Relaxed structures from a DFT study of an interstitial O2 molecule in amorphous In-Ga-Zn oxide (In:Ga:Zn = 1:4:1)

They can include metastable forms and reference structures, such as a clean host or a free molecule. Learned potentials proposed many of the starting structures, and made any amorphous part.

A periodic cell (Ga48In12O104Zn12, net moment 2 μB), relaxed in r2SCAN:
176
Lattice="12.8658 0 0 0 12.8658 0 0 0 12.8658" pbc="T T T"
O 10.313 1.503 0.11
O 4.728 6.328 0.065
Ga 9.739 6.654 0.307
O 12.538 3.493 0.396
O 7.407 1.962 0.496
O 1.739 6.824 0.591
In 6.631 7.098 0.624
Ga 8.748 0.696 0.689
O 4.221 0.445 0.789
Ga 7.983 3.857 0.762
Zn 4.694 4.52 0.805
O 11.508 6.918 0.816
Ga 4.125 11.26 0.779
O 9.658 4.784 0.894
O 0.214 9.194 0.947
Zn 7.532 10.384 0.853
O 2.252 11.602 1.085
Ga 5.711 1.546 1.285
Ga 11.571 2.183 1.299
Zn 12.035 5.118 1.27
In 2.04 0.855 1.439
O 6.686 5.131 1.483
O 6.414 8.969 1.513
O 12.807 0.898 1.784
O 3.106 4.494 1.933
Ga 1.934 5.871 2.131
O 9.034 6.976 2.135
O 9.057 10.095 2.064
O 5.343 3.028 2.306
O 9.296 0.362 2.444
Ga 12.498 9.503 2.608
O 4.388 10.693 2.565
O 11.742 11.264 2.599
O 6.406 0.466 2.707
O 8.163 3.359 2.674
O 11.019 3.042 2.813
O 0.36 5.246 2.782
Ga 9.91 11.528 2.777
Ga 9.443 8.508 2.971
O 2.446 2.068 3.057
In 9.459 5.043 3.069
Ga 5.602 9.367 3.094
Zn 2.519 10.843 3.058
O 2.823 7.161 3.169
Ga 12.791 12.625 3.239
Ga 3.78 3.359 3.308
Ga 6.515 4.27 3.329
O 11.138 8.791 3.629
O 1.183 9.644 3.571
O 1.704 12.531 3.628
In 8.082 1.552 3.849
O 5.626 7.685 3.851
O 4.819 4.801 4.076
Ga 4.237 6.487 4.135
Ga 5.732 12.335 4.096
O 7.607 5.543 4.236
O 6.471 10.632 4.213
Ga 11.331 2.23 4.425
O 8.303 8.62 4.447
Ga 1.948 8.207 4.516
O 11.79 0.403 4.62
Ga 2.803 0.944 4.559
O 10.635 5.666 4.589
O 9.452 11.403 4.579
O 0.299 7.435 4.712
O 4.244 2.14 4.755
In 12.755 5.374 4.831
O 4.062 12.335 4.945
O 6.912 3.098 4.953
Ga 7.241 7.195 5.006
Ga 8.048 10.299 5.144
O 9.673 2.036 5.185
O 3.333 9.332 5.176
O 6.811 0.437 5.35
O 12.514 3.249 5.342
Ga 11.899 8.67 5.449
Ga 10.933 11.878 5.619
O 3.349 6.877 5.723
O 12.167 10.545 5.7
Ga 5.726 1.988 5.807
O 1.763 4.804 5.907
Zn 7.734 4.485 6.117
Ga 3.552 10.956 6.088
O 1.933 1.49 6.163
Ga 1.135 3.17 6.418
Ga 10.192 6.057 6.393
O 6.119 7.582 6.44
O 8.418 6.613 6.486
Ga 4.428 8.296 6.525
O 10.553 8.148 6.609
O 1.843 11.508 6.582
O 11.976 5.815 6.874
O 0.527 8.594 6.91
O 8.111 10.662 6.921
Ga 9.786 2.515 6.997
O 9.47 4.309 6.996
Zn 7.96 12.7 7.014
O 4.824 10.083 7.075
O 10.25 12.537 7.142
Ga 2.73 5.883 7.229
Ga 0.55 10.364 7.295
Ga 1.993 0.269 7.527
O 5.199 2.218 7.518
O 6.453 5.008 7.492
O 8.291 1.657 7.628
Ga 12.777 7.129 7.846
Zn 9.414 9.168 7.805
O 11.317 2.003 7.911
Ga 7.165 6.763 7.879
O 3.548 4.419 8.06
O 3.848 7.482 8.092
O 6.392 12.498 8.217
O 0.982 3.252 8.275
O 3.591 12.539 8.266
Ga 11.591 0.048 8.353
Ga 5.358 3.925 8.424
In 6.405 10.413 8.413
O 1.454 6.369 8.54
O 7.568 8.6 8.516
O 12.144 10.963 8.46
O 0.6 0.399 8.668
Ga 5.099 0.847 8.867
Ga 12.141 3.212 9.015
O 1.918 9.951 8.95
Ga 2.572 3.433 9.268
O 11.775 7.673 9.301
Ga 3.035 8.5 9.346
Ga 8.026 1.642 9.43
O 11.189 4.673 9.515
O 7.873 6.314 9.555
Ga 3.116 11.28 9.561
O 3.543 1.948 9.674
O 6.407 2.471 9.717
O 9.846 9.743 9.81
O 4.373 9.919 9.825
O 11.021 0.045 10.114
O 9.315 2.744 10.127
In 12.079 9.679 10.11
Zn 9.562 11.595 10.123
O 5.152 4.695 10.171
In 9.01 4.762 10.251
O 8.245 0.089 10.379
Ga 11.588 6.221 10.422
Zn 1.691 6.084 10.515
O 6.97 10.397 10.529
In 8.113 8.253 10.553
O 5.312 0.126 10.677
O 12.514 2.29 10.665
In 0.514 0.223 10.784
O 3.154 7.326 10.768
O 1.995 4.142 10.867
Zn 4.944 6.429 10.859
O 2.505 12.167 11.039
Zn 10.574 1.677 11.081
Ga 6.065 3.489 11.226
O 9.989 6.326 11.3
O 6.03 7.992 11.345
O 0.634 8.668 11.314
Ga 6.831 12.114 11.328
Ga 5.268 9.666 11.446
O 12.742 11.285 11.458
In 3.736 1.15 11.609
O 0.088 5.989 11.569
Ga 0.788 3.213 11.872
O 7.577 4.327 11.851
O 1.709 1.587 12.312
O 4.929 2.808 12.508
In 1.417 10.328 12.45
O 8.392 7.877 12.609
O 3.545 9.611 12.601
O 10.64 9.626 12.563
O 5.672 11.066 12.643
O 10.49 10.821 12.671
Ga 0.16 7.559 12.785
Zn 3.306 7.67 12.789
O 8.038 12.035 12.846

A periodic cell (Ga48In12O104Zn12, net moment 2 μB), relaxed in HSE06:
176
Lattice="12.8658 0 0 0 12.8658 0 0 0 12.8658" pbc="T T T"
O 10.318 1.48 0.111
O 4.734 6.341 0.067
Ga 9.747 6.64 0.314
O 12.536 3.478 0.381
O 7.412 1.971 0.521
O 1.735 6.862 0.627
In 6.633 7.101 0.611
Ga 8.744 0.699 0.692
O 4.233 0.439 0.773
Ga 7.975 3.864 0.775
Zn 4.691 4.526 0.805
O 11.513 6.895 0.822
Ga 4.122 11.248 0.763
O 9.642 4.789 0.928
O 0.164 9.209 0.944
Zn 7.521 10.406 0.866
O 2.254 11.605 1.068
Ga 5.71 1.547 1.287
Ga 11.584 2.161 1.286
Zn 12.038 5.092 1.291
In 2.048 0.845 1.415
O 6.686 5.145 1.483
O 6.431 8.956 1.519
O 12.824 0.877 1.762
O 3.099 4.49 1.928
Ga 1.936 5.871 2.138
O 9.04 7.002 2.134
O 9.044 10.113 2.085
O 5.345 3.033 2.299
O 9.267 0.36 2.45
O 4.376 10.656 2.538
Ga 12.483 9.509 2.616
O 11.732 11.269 2.63
O 6.396 0.484 2.721
O 8.157 3.38 2.692
O 11.036 3.007 2.797
O 0.369 5.245 2.795
Ga 9.903 11.541 2.794
O 2.478 2.036 3.027
Ga 9.435 8.527 2.983
Zn 2.511 10.845 3.036
In 9.42 5.087 3.075
Ga 5.608 9.366 3.088
O 2.82 7.142 3.194
Ga 12.795 12.633 3.233
Ga 3.782 3.351 3.291
Ga 6.507 4.278 3.33
O 1.188 9.629 3.542
O 11.133 8.79 3.637
O 1.701 12.523 3.627
In 8.076 1.573 3.848
O 5.611 7.704 3.877
O 4.81 4.801 4.054
Ga 5.74 12.348 4.107
O 7.585 5.561 4.235
Ga 4.239 6.486 4.154
O 6.474 10.646 4.197
Ga 11.326 2.227 4.416
Ga 2.806 0.932 4.544
Ga 1.937 8.207 4.503
O 8.289 8.629 4.454
O 11.794 0.404 4.611
O 10.632 5.65 4.575
O 9.458 11.399 4.591
O 0.298 7.436 4.731
O 4.234 2.139 4.752
In 12.751 5.373 4.833
O 4.061 12.317 4.931
O 6.902 3.107 4.953
Ga 7.23 7.207 5.02
Ga 8.043 10.309 5.142
O 9.672 2.021 5.178
O 3.309 9.304 5.203
O 6.805 0.458 5.349
O 12.506 3.247 5.334
Ga 11.894 8.665 5.464
Ga 10.949 11.875 5.613
O 3.371 6.846 5.744
O 12.172 10.537 5.706
Ga 5.714 2.003 5.803
O 1.75 4.79 5.909
O 1.927 1.478 6.141
Zn 7.726 4.49 6.122
Ga 3.551 10.937 6.076
Ga 1.125 3.156 6.404
Ga 10.187 6.045 6.377
O 8.418 6.607 6.479
O 6.117 7.57 6.46
Ga 4.423 8.278 6.539
O 10.542 8.145 6.608
O 1.851 11.488 6.588
O 11.966 5.822 6.857
O 0.504 8.587 6.932
O 8.097 10.667 6.916
Ga 9.793 2.509 6.988
O 9.473 4.297 6.963
Zn 7.935 12.709 7.016
O 4.825 10.074 7.064
O 10.276 12.526 7.138
Ga 2.72 5.863 7.227
Ga 0.55 10.353 7.303
Ga 1.988 0.258 7.503
O 5.215 2.225 7.519
O 6.468 5.007 7.517
O 8.314 1.647 7.642
Zn 9.412 9.164 7.811
O 11.316 2.002 7.912
Ga 7.186 6.755 7.884
Ga 12.767 7.114 7.851
O 3.555 4.42 8.069
O 3.82 7.492 8.101
O 6.371 12.488 8.209
O 0.992 3.219 8.262
O 3.579 12.556 8.264
Ga 11.597 0.044 8.351
Ga 5.364 3.926 8.435
In 6.402 10.411 8.396
O 1.437 6.33 8.526
O 7.561 8.601 8.517
O 12.151 10.949 8.47
O 0.602 0.384 8.649
Ga 5.096 0.849 8.864
Ga 12.156 3.195 9.014
O 1.923 9.959 8.958
Ga 2.574 3.422 9.258
O 11.786 7.654 9.317
Ga 8.037 1.653 9.437
Ga 3.043 8.521 9.355
O 11.217 4.655 9.519
O 7.935 6.325 9.548
Ga 3.112 11.294 9.555
O 3.572 1.964 9.681
O 6.422 2.482 9.715
O 9.848 9.735 9.816
O 4.367 9.934 9.822
O 11.024 0.037 10.104
O 9.319 2.749 10.148
In 12.079 9.669 10.106
Zn 9.566 11.596 10.09
O 5.175 4.704 10.175
In 9.021 4.759 10.28
O 8.241 0.08 10.354
Ga 11.607 6.197 10.433
Zn 1.691 6.077 10.495
In 8.094 8.26 10.545
O 6.96 10.399 10.509
O 5.325 0.14 10.676
O 12.534 2.261 10.66
In 0.54 0.215 10.759
O 1.981 4.13 10.847
O 3.143 7.334 10.765
Zn 4.927 6.434 10.864
O 2.519 12.205 11.016
Zn 10.584 1.662 11.08
Ga 6.073 3.489 11.225
O 10.027 6.264 11.332
O 6.025 8.001 11.337
O 0.605 8.675 11.333
Ga 6.834 12.112 11.311
Ga 5.266 9.673 11.431
O 12.776 11.287 11.428
In 3.752 1.156 11.604
O 0.11 5.998 11.577
Ga 0.797 3.196 11.867
O 7.583 4.315 11.859
O 1.734 1.593 12.312
O 4.939 2.811 12.503
In 1.39 10.317 12.468
O 8.392 7.828 12.577
O 3.525 9.624 12.581
O 10.537 9.841 12.591
O 5.672 11.051 12.636
Ga 0.151 7.557 12.797
Zn 3.298 7.674 12.782
O 10.601 11.011 12.805
O 8.022 12.05 12.838

A periodic cell (Ga48In12O104Zn12, charge -1, net moment 1 μB), relaxed in r2SCAN:
176
Lattice="12.8658 0 0 0 12.8658 0 0 0 12.8658" pbc="T T T"
O 10.285 1.514 0.147
O 4.707 6.35 0.074
O 7.91 12.053 0.089
Ga 9.746 6.718 0.324
O 12.522 3.504 0.42
O 7.397 2.001 0.514
O 1.717 6.811 0.593
In 6.608 7.132 0.611
Zn 8.015 10.096 0.582
Ga 8.708 0.691 0.711
O 4.2 0.515 0.821
Ga 7.982 3.891 0.765
Zn 4.68 4.546 0.816
O 11.516 6.931 0.844
Ga 4.098 11.305 0.785
O 9.649 4.82 0.905
O 0.228 9.203 0.978
O 2.243 11.642 1.112
Ga 5.704 1.588 1.305
Ga 11.547 2.198 1.325
Zn 12.046 5.139 1.281
O 6.498 9.069 1.38
In 2.043 0.902 1.465
O 6.689 5.173 1.483
O 12.812 0.946 1.83
O 3.093 4.521 1.951
O 9.204 10.066 2.109
Ga 1.927 5.901 2.154
O 9.062 7.013 2.153
O 5.332 3.081 2.315
O 9.295 0.386 2.469
Ga 12.517 9.546 2.628
O 4.416 10.737 2.558
O 11.774 11.304 2.642
O 8.156 3.389 2.684
O 6.389 0.55 2.753
O 11.007 3.065 2.844
O 0.355 5.277 2.812
Ga 9.938 11.562 2.792
Ga 9.534 8.5 3.037
Ga 5.715 9.447 2.973
O 2.442 2.111 3.094
In 9.47 5.062 3.071
O 2.837 7.21 3.149
Zn 2.551 10.87 3.087
Ga 3.778 3.408 3.334
Ga 6.516 4.307 3.33
Ga 12.817 12.665 3.278
O 1.204 9.677 3.591
O 5.667 7.75 3.741
O 11.213 8.799 3.691
O 1.729 12.562 3.66
In 8.082 1.585 3.866
O 4.828 4.866 4.074
Ga 4.275 6.568 4.109
Ga 5.738 12.364 4.109
O 7.615 5.574 4.224
O 6.511 10.677 4.176
Ga 11.324 2.257 4.458
Ga 1.973 8.232 4.522
O 8.325 8.649 4.454
Ga 2.814 0.985 4.59
O 10.631 5.7 4.601
O 9.479 11.429 4.595
O 11.805 0.437 4.656
O 4.246 2.192 4.782
O 0.344 7.455 4.78
In 12.75 5.408 4.862
O 6.911 3.136 4.968
Ga 7.24 7.232 4.97
O 4.071 12.37 4.973
Ga 8.062 10.335 5.133
O 9.667 2.057 5.217
O 3.321 9.381 5.206
O 6.817 0.462 5.374
O 12.506 3.281 5.37
Ga 11.941 8.701 5.514
Ga 10.954 11.9 5.645
O 3.345 6.915 5.695
Ga 5.738 2.013 5.822
O 12.181 10.574 5.781
O 1.761 4.829 5.926
Zn 7.73 4.528 6.125
Ga 3.534 11.002 6.126
O 1.933 1.521 6.194
Ga 1.128 3.199 6.444
Ga 10.178 6.109 6.403
O 6.073 7.57 6.367
O 8.389 6.636 6.476
Ga 4.418 8.347 6.518
O 10.529 8.158 6.591
O 1.82 11.535 6.623
O 11.959 5.845 6.9
O 8.086 10.677 6.91
Ga 9.771 2.542 7.034
O 9.46 4.339 7.01
O 0.496 8.617 6.984
Zn 7.985 12.709 7.041
O 4.821 10.124 7.09
Ga 2.732 5.923 7.226
O 10.239 12.538 7.16
Ga 0.561 10.377 7.42
O 5.191 2.245 7.526
O 6.43 5.038 7.496
Ga 1.963 0.296 7.561
O 8.287 1.668 7.667
Zn 9.379 9.208 7.76
O 11.289 2.001 7.948
Ga 7.126 6.793 7.861
Ga 12.759 7.14 7.903
O 3.538 4.453 8.068
O 3.827 7.516 8.073
O 6.399 12.532 8.236
O 0.961 3.271 8.299
O 3.583 12.574 8.277
Ga 11.542 0.007 8.417
Ga 5.349 3.948 8.438
In 6.391 10.453 8.448
O 7.435 8.603 8.486
O 1.451 6.378 8.554
O 12.137 10.958 8.576
O 0.564 0.41 8.697
Ga 5.09 0.882 8.871
O 1.948 9.99 8.944
Ga 12.119 3.207 9.044
Ga 2.555 3.477 9.281
O 11.752 7.678 9.35
Ga 3.036 8.526 9.353
Ga 8.014 1.629 9.474
O 11.175 4.677 9.541
O 7.911 6.349 9.521
O 9.726 9.716 9.643
Ga 3.131 11.314 9.585
O 3.526 1.991 9.68
O 6.417 2.529 9.714
O 4.371 9.935 9.842
O 10.977 0.033 10.169
O 9.299 2.754 10.158
O 5.141 4.727 10.179
In 8.992 4.775 10.251
In 11.941 9.684 10.256
Zn 9.534 11.534 10.377
O 8.221 0.112 10.475
Zn 1.664 6.118 10.533
Ga 11.558 6.224 10.457
In 8.117 8.296 10.505
O 6.975 10.419 10.569
O 5.307 0.206 10.666
O 12.494 2.296 10.696
In 0.488 0.226 10.817
O 3.146 7.344 10.766
O 1.972 4.17 10.884
Zn 4.929 6.456 10.868
O 2.498 12.199 11.05
Zn 10.542 1.671 11.115
Ga 6.057 3.521 11.233
O 9.961 6.327 11.335
O 6.025 8.005 11.345
O 0.646 8.686 11.328
Ga 6.781 12.141 11.396
Ga 5.252 9.678 11.477
In 3.723 1.185 11.618
O 0.068 6.001 11.591
O 12.713 11.334 11.564
Ga 0.771 3.232 11.889
O 7.562 4.368 11.857
O 10.668 9.463 12.159
O 9.764 10.427 12.19
O 1.705 1.621 12.336
O 4.917 2.851 12.513
In 1.403 10.346 12.478
O 5.517 11.168 12.535
O 8.381 7.946 12.609
O 3.511 9.601 12.642
Ga 0.149 7.59 12.798
Zn 3.272 7.681 12.804

A periodic cell (Ga48In12O104Zn12, charge -1, net moment 1 μB), relaxed in HSE06:
176
Lattice="12.8658 0 0 0 12.8658 0 0 0 12.8658" pbc="T T T"
O 10.295 1.491 0.149
O 4.715 6.369 0.074
O 7.891 12.09 0.079
Ga 9.754 6.7 0.329
O 12.52 3.495 0.403
O 7.403 2.019 0.541
O 1.722 6.838 0.622
In 6.614 7.137 0.594
Zn 7.976 10.166 0.624
Ga 8.707 0.708 0.721
O 4.216 0.511 0.802
Ga 7.971 3.904 0.78
Zn 4.679 4.557 0.817
O 11.523 6.908 0.845
Ga 4.098 11.29 0.765
O 9.633 4.824 0.939
O 0.211 9.205 0.989
O 2.249 11.649 1.097
Ga 5.705 1.591 1.309
Ga 11.564 2.182 1.313
Zn 12.055 5.119 1.302
In 2.057 0.895 1.442
O 6.523 9.053 1.398
O 6.686 5.189 1.486
O 12.834 0.934 1.81
O 3.092 4.52 1.952
O 9.2 10.089 2.119
Ga 1.934 5.902 2.162
O 9.076 7.037 2.154
O 5.336 3.086 2.312
O 9.271 0.385 2.477
O 4.402 10.698 2.528
Ga 12.51 9.552 2.639
O 11.773 11.312 2.65
O 8.153 3.412 2.705
O 6.384 0.568 2.768
O 11.022 3.033 2.829
O 0.369 5.276 2.826
Ga 9.941 11.578 2.805
Ga 9.527 8.523 3.041
Ga 5.714 9.446 2.975
O 2.477 2.082 3.066
In 9.435 5.105 3.077
Zn 2.543 10.872 3.062
O 2.835 7.196 3.173
Ga 3.784 3.401 3.323
Ga 6.509 4.318 3.333
Ga 12.824 12.674 3.267
O 1.208 9.669 3.578
O 11.208 8.806 3.697
O 1.727 12.556 3.66
O 5.652 7.768 3.77
In 8.077 1.609 3.868
O 4.821 4.867 4.059
Ga 4.276 6.568 4.129
Ga 5.75 12.381 4.124
O 7.596 5.595 4.225
O 6.513 10.693 4.162
Ga 11.319 2.254 4.449
Ga 1.964 8.232 4.516
O 8.313 8.66 4.455
O 11.807 0.435 4.642
Ga 2.818 0.974 4.576
O 10.63 5.686 4.589
O 9.489 11.425 4.601
O 4.237 2.192 4.784
O 0.341 7.458 4.794
In 12.748 5.41 4.865
O 6.903 3.147 4.971
Ga 7.231 7.247 4.984
O 4.072 12.354 4.958
Ga 8.061 10.346 5.128
O 9.667 2.042 5.213
O 3.306 9.356 5.226
O 6.815 0.485 5.377
O 12.499 3.278 5.362
Ga 11.936 8.699 5.526
Ga 10.967 11.899 5.639
O 3.358 6.892 5.713
Ga 5.728 2.03 5.821
O 12.183 10.568 5.792
O 1.748 4.816 5.928
Zn 7.722 4.537 6.131
Ga 3.532 10.985 6.112
O 1.925 1.508 6.171
Ga 1.119 3.186 6.43
Ga 10.176 6.1 6.388
O 6.072 7.563 6.386
O 8.391 6.636 6.471
Ga 4.413 8.332 6.53
O 10.521 8.156 6.59
O 1.827 11.514 6.63
O 11.951 5.853 6.884
O 8.076 10.68 6.904
Ga 9.777 2.539 7.027
O 9.465 4.331 6.977
O 0.478 8.611 7.002
Zn 7.966 12.719 7.048
O 4.818 10.118 7.082
Ga 2.72 5.91 7.225
O 10.258 12.528 7.154
Ga 0.558 10.367 7.434
Ga 1.951 0.285 7.536
O 5.208 2.256 7.53
O 6.446 5.042 7.523
O 8.308 1.663 7.683
Zn 9.376 9.207 7.766
Ga 7.149 6.791 7.869
Ga 12.749 7.13 7.907
O 11.285 1.997 7.952
O 3.545 4.458 8.076
O 3.796 7.528 8.079
O 6.375 12.524 8.226
O 0.972 3.233 8.284
O 3.566 12.594 8.277
Ga 5.354 3.953 8.449
In 6.389 10.453 8.427
Ga 11.538 12.858 8.42
O 1.433 6.344 8.54
O 7.426 8.604 8.491
O 12.136 10.938 8.592
O 0.558 0.386 8.678
Ga 5.085 0.885 8.868
Ga 12.135 3.187 9.042
O 1.945 10.001 8.954
Ga 2.557 3.467 9.268
O 11.764 7.659 9.368
Ga 3.041 8.55 9.359
Ga 8.024 1.646 9.483
O 11.207 4.657 9.541
O 7.971 6.362 9.516
Ga 3.121 11.332 9.578
O 3.555 2.011 9.687
O 6.427 2.539 9.717
O 9.721 9.701 9.654
O 4.359 9.955 9.835
O 10.974 0.023 10.165
O 9.301 2.764 10.181
O 5.162 4.741 10.182
In 9.004 4.778 10.282
In 11.932 9.671 10.264
Zn 9.527 11.532 10.375
O 8.212 0.111 10.453
Zn 1.67 6.11 10.513
Ga 11.583 6.198 10.465
In 8.104 8.304 10.5
O 6.962 10.43 10.543
O 5.308 0.215 10.665
O 12.515 2.266 10.692
In 0.503 0.215 10.793
O 3.136 7.356 10.761
O 1.959 4.158 10.861
Zn 4.914 6.465 10.872
O 2.502 12.239 11.028
Zn 10.551 1.661 11.114
Ga 6.063 3.527 11.232
O 6.02 8.021 11.333
O 10.007 6.263 11.364
O 0.618 8.698 11.35
Ga 5.253 9.69 11.45
Ga 6.776 12.147 11.376
In 3.736 1.199 11.613
O 0.095 6.009 11.597
O 12.729 11.34 11.551
Ga 0.78 3.217 11.884
O 7.565 4.363 11.866
O 10.642 9.494 12.17
O 9.731 10.419 12.19
O 1.733 1.633 12.341
O 4.926 2.86 12.51
In 1.374 10.341 12.499
O 5.531 11.149 12.533
O 8.377 7.877 12.575
O 3.489 9.621 12.618
Ga 0.147 7.584 12.81
Zn 3.268 7.693 12.794

A periodic cell (Ga48In12O104Zn12, charge -2), relaxed in r2SCAN:
176
Lattice="12.8658 0 0 0 12.8658 0 0 0 12.8658" pbc="T T T"
O 9.811 2.232 0.22
O 7.318 1.694 0.396
O 12.527 3.504 0.4
Ga 9.726 6.756 0.351
Ga 8.813 0.534 0.525
Ga 8.431 3.47 0.61
O 1.709 6.812 0.566
In 6.545 7.129 0.596
Zn 7.945 9.97 0.631
O 4.154 0.492 0.783
Zn 4.72 4.572 0.827
O 11.506 6.983 0.817
Ga 4.062 11.323 0.75
O 9.751 4.897 0.904
O 0.2 9.229 0.9
O 2.18 11.659 1.098
Ga 11.521 2.139 1.221
Ga 5.682 1.536 1.266
Zn 11.94 5.112 1.266
In 1.99 0.936 1.436
O 6.426 9.027 1.435
O 6.491 5.339 1.606
O 3.118 4.509 1.971
O 9.314 10.029 2.009
O 0.006 1.165 2.131
Ga 1.927 5.873 2.109
O 9.062 7.014 2.189
O 5.355 3.037 2.287
O 9.279 0.371 2.361
O 8.135 3.388 2.528
O 4.352 10.713 2.523
Ga 12.547 9.569 2.564
O 11.859 11.34 2.631
Ga 10.02 11.583 2.635
O 6.354 0.511 2.747
O 10.957 3.066 2.767
O 0.331 5.301 2.751
In 9.453 5.04 3.037
Ga 9.58 8.5 3.036
Ga 5.613 9.426 2.995
Zn 2.508 10.883 3.045
O 2.531 2.048 3.089
O 2.873 7.175 3.115
Ga 6.523 4.343 3.221
Ga 3.829 3.363 3.329
Ga 12.859 12.69 3.373
O 1.222 9.624 3.547
O 11.274 8.792 3.643
In 8.086 1.562 3.751
O 1.751 12.514 3.768
O 5.641 7.771 3.861
O 4.859 4.81 4.109
Ga 4.285 6.498 4.086
O 6.469 10.679 4.117
Ga 5.725 12.38 4.132
O 7.63 5.561 4.292
Ga 11.329 2.258 4.363
O 10.65 5.676 4.543
Ga 2.026 8.206 4.485
O 8.354 8.665 4.455
O 9.509 11.435 4.46
Ga 2.845 0.961 4.617
O 11.789 0.446 4.705
O 4.281 2.162 4.807
In 12.777 5.384 4.807
O 0.411 7.419 4.78
O 6.939 3.091 4.868
Ga 7.239 7.247 4.988
Ga 8.056 10.415 4.983
O 4.094 12.353 5.027
O 9.655 2.075 5.132
O 3.329 9.368 5.216
O 12.531 3.266 5.285
O 6.869 0.439 5.36
Ga 12.035 8.716 5.436
Ga 10.917 11.892 5.608
O 3.391 6.882 5.681
O 12.176 10.59 5.733
Ga 5.795 1.996 5.809
O 1.786 4.806 5.904
Zn 7.691 4.461 6.058
O 1.939 1.513 6.209
Ga 3.519 10.988 6.157
Ga 10.215 6.035 6.341
Ga 1.113 3.185 6.415
O 8.478 6.792 6.549
O 6.128 7.578 6.458
O 10.66 8.072 6.481
Ga 4.435 8.323 6.505
O 1.803 11.527 6.639
O 8.083 10.617 6.781
O 9.431 4.343 6.902
O 11.99 5.772 6.865
Ga 9.767 2.537 6.956
O 0.503 8.634 6.962
Zn 8.042 12.721 7.031
O 4.843 10.103 7.084
O 10.178 12.569 7.103
Ga 2.727 5.913 7.214
Zn 9.102 8.841 7.199
Ga 0.509 10.396 7.42
O 5.245 2.241 7.518
O 6.495 5 7.496
Ga 1.919 0.295 7.588
O 8.291 1.705 7.663
Ga 12.722 7.14 7.835
O 11.296 2.043 7.863
Ga 7.157 6.747 7.91
O 3.579 4.484 8.098
O 3.788 7.535 8.055
O 6.442 12.532 8.203
O 0.948 3.296 8.266
O 3.563 12.565 8.275
Ga 11.477 0.002 8.399
In 6.45 10.454 8.375
Ga 5.392 3.926 8.47
O 1.418 6.388 8.513
O 7.638 8.646 8.5
O 11.997 10.931 8.501
O 0.515 0.362 8.721
Ga 5.1 0.859 8.849
Ga 12.074 3.268 8.985
O 1.873 10.014 8.95
Ga 2.543 3.479 9.252
O 11.676 7.688 9.27
Ga 2.986 8.553 9.326
Ga 8.054 1.644 9.484
O 11.104 4.747 9.467
O 3.533 2.004 9.641
O 7.832 6.385 9.608
Ga 3.061 11.342 9.61
O 6.432 2.517 9.737
O 4.283 9.943 9.842
O 10.966 0.187 10.136
O 9.326 2.814 10.116
O 5.269 4.744 10.192
In 11.918 9.655 10.202
In 8.95 4.811 10.29
Ga 11.516 6.259 10.424
Zn 1.64 6.132 10.49
O 6.884 10.414 10.471
O 5.256 0.155 10.627
O 8.222 0.183 10.56
O 12.488 2.436 10.633
In 8.2 8.401 10.568
O 9.856 9.823 10.642
O 3.129 7.351 10.72
Zn 4.925 6.473 10.835
In 0.28 0.26 10.908
O 2.01 4.202 10.859
Zn 9.749 11.727 11.035
O 2.407 12.22 11.07
Zn 10.582 1.846 11.214
Ga 6.093 3.489 11.286
O 9.92 6.407 11.33
O 6.043 8.034 11.35
O 0.616 8.629 11.279
Ga 6.782 12.111 11.332
Ga 5.236 9.701 11.43
O 12.678 11.212 11.419
O 0.031 5.971 11.542
In 3.681 1.19 11.583
Ga 0.768 3.299 11.855
O 7.628 4.265 11.977
O 1.675 1.664 12.319
In 1.384 10.357 12.406
O 4.884 2.843 12.5
O 5.538 11.167 12.544
O 3.477 9.631 12.61
O 11.666 0.65 12.694
Zn 3.248 7.698 12.748
O 8.378 8.037 12.69
O 4.649 6.349 12.847
Ga 0.14 7.572 12.766
O 8.113 11.75 12.752
O 10.533 12.563 12.829
